Relaxed surfaces of GdAg3LiIr3S8O32 (C2)

Miller indices refer to the conventional cell with roughly a = 15.9 Å, b = 10.3 Å, c = 7.2 Å, beta = 94.3°. A slab's termination, or an adsorbate's site, needn't be the most stable one. Unless it was free, the lattice is the bulk crystal's, which may come from another functional.

A (100) slab (6 Ag, 2 Gd, 6 Ir, 2 Li, 64 O and 16 S atoms, net moment 18 μB), relaxed in r2SCAN with the first 40 atoms held:
96
Lattice="7.2347 0 0 0 10.2961 0 0 0 31.2557" pbc="T T F"
O 4.763 9.029 11.871
O 5.121 3.838 12.095
S 4.852 7.726 12.617
S 4.947 2.533 12.788
O 6.224 7.559 13.131
O 6.153 2.167 13.493
O 3.711 2.569 13.615
O 2.937 5.085 13.556
O 3.783 7.7 13.619
O 2.98 10.289 13.681
O 0.493 5.13 13.833
O 0.506 10.149 13.938
S 1.828 5.13 14.463
S 1.792 10.264 14.567
O 1.882 6.366 15.336
O 1.825 1.218 15.417
O 1.843 3.925 15.393
Ag 7.04 7.77 15.519
O 1.959 9.101 15.519
Ir 3.365 2.558 15.616
Ir 3.437 7.706 15.64
Ag 6.997 2.621 15.737
O 4.843 3.953 15.736
O 4.978 6.366 15.838
O 4.921 1.218 15.92
O 4.96 9.073 15.863
S 5.01 5.116 16.689
S 4.974 10.279 16.793
O 6.297 5.001 17.317
O 6.31 10.278 17.423
O 3.02 2.552 17.636
O 3.823 5.141 17.575
O 3.092 7.717 17.64
O 3.866 10.233 17.7
O 0.65 7.315 17.762
O 0.579 2.411 18.125
S 1.856 7.682 18.468
S 1.951 2.578 18.638
O 1.682 8.986 19.161
O 2.04 3.881 19.385
O 3.427 9.276 7.402
O 5.423 5.903 7.505
O 4.939 0.871 7.807
Ag 7.061 7.393 8.049
O 4.819 3.659 8.081
S 4.336 9.828 8.332
S 5.044 5.095 8.656
O 5.357 9.024 8.93
Ir 3.983 2.132 8.957
O 3.843 5.506 9.34
O 1.919 7.921 9.285
O 0.653 2.105 9.48
O 3.493 0.307 9.576
O 6.203 4.976 9.587
O 2.775 3.169 10.154
S 1.423 2.561 10.593
O 7.118 7.693 10.58
S 1.369 7.753 10.609
Li 3.301 5.238 11.283
O 1.757 6.477 11.285
O 0.836 3.619 11.407
O 1.712 8.919 11.525
Ir 3.203 0.037 11.624
O 1.702 1.417 11.564
Ag 6.821 0.053 11.704
O 4.674 1.476 11.705
Gd 6.791 5.527 11.722
O 4.65 6.619 11.663
Gd 0.012 0.379 19.534
O 2.153 1.471 19.593
Ir 3.6 5.186 19.632
Ag 7.217 5.201 19.551
O 2.129 6.624 19.551
O 5.091 3.771 19.731
O 5.101 6.565 19.692
O 5.967 8.767 19.849
Li 3.501 0.09 19.973
O 5.046 1.329 19.97
S 5.434 2.605 20.647
O 6.919 2.545 20.676
S 5.38 7.709 20.663
O 4.028 8.317 21.102
O 3.31 5.455 21.679
O 0.6 10.124 21.669
O 6.149 7.253 21.776
O 2.96 0.358 21.915
O 4.884 2.773 21.971
O 1.446 3.876 22.326
Ir 2.82 7.28 22.299
S 1.759 10.243 22.6
S 2.467 4.68 22.924
Ag 6.977 2.245 23.206
O 1.984 8.808 23.175
O 1.863 6.019 23.449
O 1.38 0.755 23.75
O 3.376 4.128 23.854

A (201) slab (6 Ag, 2 Gd, 6 Ir, 2 Li, 64 O and 16 S atoms, net moment 12 μB), relaxed in r2SCAN with the first 32 atoms held:
96
Lattice="10.2961 0 0 -5.1481 11.0442 0 0 0 25.4566" pbc="T T F"
S 5.18 8.403 11.033
S 0.018 8.453 11.132
Ir 2.59 6.556 11.437
Ag -0.159 1 11.455
Gd 4.806 1 11.455
Ir -2.558 6.489 11.473
S 5.166 4.591 11.779
S 0.032 4.641 11.877
O 5.166 3.211 12.302
O 3.93 5.257 12.346
O 0.147 3.296 12.366
O -1.218 5.276 12.444
O 6.371 5.271 12.414
O 1.195 5.443 12.418
O 5.155 8.216 12.503
O 0.063 8.336 12.559
O 2.737 1.662 12.898
O 6.458 0.151 12.972
O -1.459 10.564 13.002
O 3.644 10.588 13.037
O -2.552 7.703 13.124
O 2.579 7.756 13.075
O -3.881 10.785 13.075
O 8.129 1.874 13.2
S 2.57 0.34 13.529
S 7.763 0.528 13.579
Ag 2.527 3.947 13.968
Ag 7.675 4.075 14.15
Li -0.039 9.533 14.059
Ir 5.079 9.533 14.059
S 2.615 7.494 14.539
S -2.578 7.682 14.589
O 6.686 5.303 7.7
O 3.75 4.943 7.8
O 2.412 1.337 7.899
O -1.31 4.644 7.883
O 1.399 4.572 7.918
O 2.261 6.86 8.045
O -1.935 7.001 8.135
O 6.919 2.494 8.304
Li 5.393 4.032 8.439
S 2.558 5.487 8.399
S -2.385 5.645 8.376
O 8.074 0.355 8.601
Ag 2.561 9.146 8.803
Ir 0.011 3.545 8.873
Ag -2.474 9.212 8.998
S 7.624 1.613 9.202
S 2.574 1.552 9.304
O 3.81 2.291 9.702
O 8.891 2.338 9.771
O 1.359 2.32 9.871
O 2.583 5.272 9.896
O 7.787 5.308 9.855
O 2.671 0.281 10.111
O 6.819 1.33 10.423
O 5.225 4.698 10.357
O 0.013 4.823 10.399
O 3.977 7.696 10.46
O 6.406 7.7 10.505
O 1.251 7.819 10.516
O 5.187 9.758 10.547
O -1.194 7.75 10.582
O -0.018 9.822 10.595
O 2.579 0.37 14.975
O 2.832 6.133 14.987
O 7.742 0.259 15.066
O 1.313 7.984 15.126
O 6.413 8.238 15.06
O 3.688 8.395 15.099
O -1.479 8.554 15.098
O -2.317 6.384 15.266
O -0.013 10.703 15.588
O 5.144 10.842 15.611
O 6.261 2.577 15.731
O -1.281 2.924 15.99
O 1.163 2.87 16.141
O 3.897 2.975 16.224
O 5.454 4.784 16.258
Gd -0.275 7.168 16.412
O -0.035 4.921 16.477
S 5.308 3.378 16.643
Ir 7.686 1.443 16.672
Ag 5.028 6.963 16.706
S -0.082 3.441 16.782
Ir 2.593 1.558 16.92
S 0.001 10.597 17.02
S 5.153 10.632 17.09
O -0.08 9.162 17.489
O 5.093 9.245 17.504
O 6.446 0.081 17.574
O 9.139 0.358 17.647
O 1.258 0.2 17.65
O 4.018 0.274 17.68
O 5.624 3.056 18.012
O -0.194 3.175 18.179

A (11-1) slab (6 Ag, 2 Gd, 6 Ir, 2 Li, 64 O and 16 S atoms, net moment 14 μB), relaxed in r2SCAN with the first 41 atoms held:
96
Lattice="9.4809 0 0 3.5607 11.1041 0 0 0 26.9185" pbc="T T F"
O 8.215 6.583 11.439
O 3.457 6.642 11.523
O 3.978 9.017 11.452
Gd 9.295 0.218 11.72
S 8.801 3.299 11.715
S 4.159 3.355 11.749
Ag 4.805 0.092 11.863
Ir 1.801 5.524 11.884
Ir 6.483 5.596 11.869
S 8.918 7.708 12.1
O 9.607 4.401 12.248
O 5.596 7.41 12.242
S 4.113 7.765 12.245
O 10.356 7.287 12.308
O 4.834 4.512 12.382
O 3.984 2.292 12.811
O 8.598 2.278 12.771
O 11.181 10.698 13.315
O 8.395 8.16 13.358
O 6.693 10.433 13.467
O 3.666 7.973 13.604
O 1.005 0.417 13.792
O 2.203 5.51 13.92
O 6.954 5.636 13.893
O 5.626 0.582 14.187
S 2.287 0.004 14.425
O 1.454 3.235 14.354
O 6.255 3.392 14.402
S 7.032 0.15 14.549
Ag 6.27 7.923 14.632
Li 9.295 2.294 14.698
Ag 10.98 7.789 14.711
Ir 4.573 2.276 14.76
S 2.139 4.365 14.909
S 7.032 4.527 14.907
O 2.905 1.172 15.108
O 8.449 4.122 15.073
O 7.766 1.222 15.153
O 3.574 4.003 15.266
O 10.466 10.079 15.509
O 5.483 10.15 15.553
O 11.237 6.028 7.656
O 6.778 6.274 7.699
O 7.161 1.269 8.493
O 2.676 1.278 8.626
O 5.407 10.085 8.623
O 4.744 7.165 8.745
O 9.4 7.175 8.69
O 10.077 10.086 8.729
S 6.116 6.74 8.878
S 10.853 6.696 8.863
Ag 1.904 3.374 8.993
Ag 6.63 3.412 8.968
Li 3.848 8.865 9.11
Ir 8.509 8.887 9.222
S 7.33 0.095 9.331
S 2.524 0.023 9.358
O 11.635 7.794 9.367
O 12.313 10.757 9.399
O 6.845 7.855 9.616
O 7.521 10.635 9.704
O 6.137 5.53 9.885
O 10.797 5.534 9.922
O 9.369 2.587 10.565
O 4.792 2.778 10.598
O 1.886 0.294 10.687
O 6.986 0.354 10.764
O 8.932 8.912 11.154
O 7.45 3.846 11.349
O 2.76 3.792 11.377
O 11.034 4.905 16.169
O 6.68 5.028 16.264
O 9.116 7.118 16.267
O 4.633 7.375 16.346
O 5.056 2.348 16.756
O 12.064 8.528 16.857
O 9.053 0.23 17.017
O 4.349 0.042 17.099
O 7.252 8.419 17.104
Gd 9.005 4.826 17.172
Ag 4.395 4.946 17.344
S 3.862 7.93 17.45
Ir 11.008 10.189 17.434
S 8.566 7.823 17.465
Ir 6.156 10.185 17.541
O 9.466 2.574 17.651
S 5.023 1.195 17.764
O 1.673 0.889 17.915
O 6.459 0.775 17.978
O 9.479 8.838 18.025
S 9.672 1.128 18.062
O 4.569 9.049 18.176
O 3.509 6.885 18.412
O 8.387 6.711 18.452
O 4.448 1.664 18.981
O 9.135 0.846 19.36

A (001) slab (6 Ag, 2 Gd, 6 Ir, 2 Li, 64 O and 16 S atoms, net moment 13 μB), relaxed in r2SCAN with the first 36 atoms held:
96
Lattice="9.4809 0 0 -3.8902 8.646 0 0 0 29.8281" pbc="T T F"
O 0.423 7.28 12.736
O 5.955 0.829 12.804
S 7.361 1.392 12.81
O 2.252 2.883 12.765
O 7.235 2.909 12.846
O 5.038 7.266 12.776
O 3.903 5.115 12.865
O -0.796 5.195 12.865
S 0.598 5.782 12.851
S 5.24 5.803 12.914
S 2.616 1.422 12.999
O 1.334 0.697 13.211
O 7.95 1.011 14.109
O 1.246 5.5 14.101
O 3.462 1.311 14.166
O 5.824 5.624 14.256
Ag 3.038 3.976 14.914
Ag -1.732 4.129 14.941
Gd 5.735 8.146 14.914
Ag 1.244 8.335 14.887
O 3.399 7.193 15.572
O 5.164 2.967 15.727
O 0.435 3.269 15.662
O -1.681 7.239 15.719
O 0.747 1.077 16.617
S 0.882 2.543 16.829
S 3.801 6.734 16.914
O 5.723 0.98 16.963
S 5.687 2.492 16.977
O 3.723 5.232 16.963
O -1.029 5.345 17.024
S -1.092 6.858 17.019
O 0.343 7.365 16.983
O 2.364 2.811 17.063
O 7.125 2.947 17.092
O 5.218 7.149 17.052
Ag 7.331 4.539 7.746
O -1.71 7.185 8.112
O 3.415 7.473 8.369
Gd 5.712 8.258 8.404
O 4.767 3.046 8.453
O 0.172 4.068 8.5
O 0.254 1.708 8.89
S 0.542 3.075 9.478
S -1.285 7.166 9.557
S 5.346 2.711 9.717
O 3.284 5.422 9.664
S 3.493 6.884 9.729
O 0.082 7.697 9.652
O 5.611 1.24 9.844
O 1.999 3.046 9.806
O 6.722 3.392 9.771
O -1.352 5.772 10
O 4.919 7.148 10.124
O -2.265 8.052 10.231
O -0.159 3.166 10.784
O 2.665 7.485 10.76
O 4.617 3.117 10.947
Ir 2.906 4.163 11.277
Ir 1.037 8.59 11.266
Ir -1.783 4.244 11.355
O 1.26 5.318 11.604
O 3.219 0.949 11.717
O 8.113 0.973 11.651
Li -3.631 8.559 11.657
O 6.065 5.352 11.783
O 3.008 7.277 18.01
O 0.229 2.912 18.103
O 4.964 2.931 18.178
O -1.774 7.364 18.166
Ir 3.25 3.994 18.507
Ir 1.357 8.373 18.487
Ir -1.412 4.001 18.591
O 1.588 5.104 18.841
O 3.621 0.812 18.988
O 6.378 4.999 19.018
O 8.564 0.549 19.187
Li -3.205 8.091 19.39
O 6.214 0.944 19.755
O 4.124 5.288 19.774
O 2.653 2.769 19.994
O -0.496 5.165 20.01
S 7.686 1.195 20.128
O 7.822 2.703 20.114
S 0.937 5.584 20.09
O 0.961 7.111 20.062
S 2.994 1.287 20.26
S 5.59 5.317 20.26
O 1.756 0.6 20.51
O 5.836 6.679 20.67
O 5.732 4.324 21.317
O 1.535 5.179 21.34
O 3.89 1.294 21.425
O 7.807 0.783 21.521
Ag 3.517 3.89 21.965
Ag 1.779 8.534 21.959
